Relaxed structures: Im-3m V(110) on Fd-3m MgSc2S4(100)

9 cells of V(110) on 1 of MgSc2S4(100), with [1-12] along [011]; the film is strained by +3.0% and −2.8% in the plane and +0.1% along its normal. The learned potential PET-MAD placed the film on the substrate, for up to three pairs of terminations. DFT then relaxed up to 6 Å on each side of the interface, with the rest of the substrate held and the rest of the film rigid, and the same atoms of each slab alone.

The interface (Mg7S28Sc14V54), relaxed in r2SCAN+rVV10:
103
Lattice="7.5195 0 0 0 7.5195 0 0 0 44.8" pbc="T T F"
S 5.632 0.377 6.968
S 1.776 1.713 7.702
Sc 3.732 0.363 8.257
Mg 7.416 0.268 8.479
S 3.67 5.584 9.641
Sc 1.825 3.394 9.737
S 0.039 5.493 9.887
S 3.916 1.965 10.214
S 7.278 2.042 10.209
Sc 5.59 3.922 10.205
Mg 3.811 7.317 11.458
S 1.825 3.767 12.43
Sc 0.116 5.681 12.576
S 1.787 0.047 12.733
Sc 0.025 1.949 12.684
S 5.797 3.899 12.66
S 5.83 7.513 12.748
Mg 3.76 3.76 13.97
S 0 1.769 15.221
S 0 5.751 15.221
Sc 1.88 0 15.299
Sc 5.64 0 15.299
S 3.76 1.769 15.378
S 3.76 5.751 15.378
Mg 0 3.76 16.628
S 1.991 0 17.879
S 5.529 0 17.879
Sc 3.76 1.88 17.958
S 1.991 3.76 18.036
S 5.529 3.76 18.036
Sc 3.76 5.64 17.958
Mg 0 0 19.287
S 3.776 2.018 20.513
S 3.757 5.497 20.522
Sc 1.884 3.739 20.636
Sc 5.66 3.773 20.626
S 0.04 5.521 20.681
S 0.002 1.965 20.774
Mg 3.711 0.006 21.808
S 1.775 3.721 23.227
S 5.734 3.816 23.188
Sc 0.026 5.637 23.244
Sc 7.458 1.903 23.318
S 5.719 7.473 23.27
S 1.843 0.04 23.455
Mg 3.693 4.035 24.853
Sc 3.853 0.001 25.086
S 0.119 5.48 25.816
S 5.144 2.053 25.877
V 6.492 3.852 27.341
V 1.547 4.586 27.386
V 6.304 6.407 27.436
V 1.431 7.132 27.369
V 6.56 1.289 27.548
V 1.488 2.106 27.524
V 3.919 3.086 27.538
V 3.899 5.59 27.502
V 3.928 0.555 27.611
V 2.71 1.324 29.536
V 0.207 3.034 29.502
V 5.225 4.69 29.499
V 0.187 5.5 29.48
V 2.66 6.326 29.515
V 0.221 0.475 29.551
V 5.248 2.211 29.558
V 2.697 3.851 29.557
V 5.213 7.199 29.578
V 6.484 1.341 31.648
V 1.478 2.172 31.625
V 6.494 3.842 31.619
V 1.454 4.686 31.612
V 3.958 5.518 31.615
V 6.457 6.334 31.618
V 1.434 7.17 31.628
V 3.95 0.5 31.657
V 4.003 3.022 31.653
V 0.214 0.502 33.728
V 2.72 1.338 33.728
V 5.227 2.173 33.728
V 0.214 3.009 33.728
V 2.72 3.844 33.728
V 5.227 4.68 33.728
V 0.214 5.515 33.728
V 2.72 6.351 33.728
V 5.227 7.186 33.728
V 3.98 0.504 35.862
V 6.487 1.339 35.862
V 1.474 2.175 35.862
V 3.98 3.01 35.862
V 6.487 3.846 35.862
V 1.474 4.681 35.862
V 3.98 5.517 35.862
V 6.487 6.352 35.862
V 1.474 7.188 35.862
V 0.225 0.506 37.829
V 2.731 1.341 37.829
V 5.237 2.177 37.829
V 0.225 3.012 37.829
V 2.731 3.848 37.829
V 5.237 4.683 37.829
V 0.225 5.519 37.829
V 2.731 6.354 37.829
V 5.237 7.19 37.829

The strained slab of Im-3m V(110) alone (V54), relaxed in r2SCAN+rVV10:
54
Lattice="7.5195 0 0 0 7.5195 0 0 0 24" pbc="T T F"
V 3.966 0.506 6.834
V 6.473 1.341 6.834
V 1.46 2.177 6.834
V 3.966 3.013 6.834
V 6.473 3.848 6.834
V 1.46 4.684 6.834
V 3.966 5.519 6.834
V 6.473 6.354 6.834
V 1.46 7.19 6.834
V 0.207 0.505 8.832
V 2.713 1.341 8.832
V 5.22 2.176 8.832
V 0.207 3.012 8.832
V 2.713 3.847 8.832
V 5.22 4.683 8.832
V 0.207 5.519 8.832
V 2.713 6.354 8.832
V 5.22 7.189 8.832
V 3.968 0.504 10.922
V 6.475 1.339 10.922
V 1.462 2.175 10.922
V 3.968 3.01 10.922
V 6.475 3.846 10.922
V 1.462 4.682 10.922
V 3.968 5.517 10.922
V 6.475 6.353 10.922
V 1.462 7.188 10.922
V 0.212 0.501 13.044
V 2.718 1.336 13.044
V 5.225 2.172 13.044
V 0.212 3.007 13.044
V 2.718 3.843 13.044
V 5.225 4.678 13.044
V 0.212 5.514 13.044
V 2.718 6.349 13.044
V 5.225 7.185 13.044
V 3.978 0.502 15.178
V 6.485 1.338 15.178
V 1.472 2.173 15.178
V 3.978 3.009 15.178
V 6.485 3.844 15.178
V 1.472 4.68 15.178
V 3.978 5.515 15.178
V 6.485 6.351 15.178
V 1.472 7.186 15.178
V 0.222 0.504 17.145
V 2.729 1.34 17.145
V 5.235 2.175 17.145
V 0.222 3.011 17.145
V 2.729 3.846 17.145
V 5.235 4.682 17.145
V 0.222 5.517 17.145
V 2.729 6.353 17.145
V 5.235 7.188 17.145
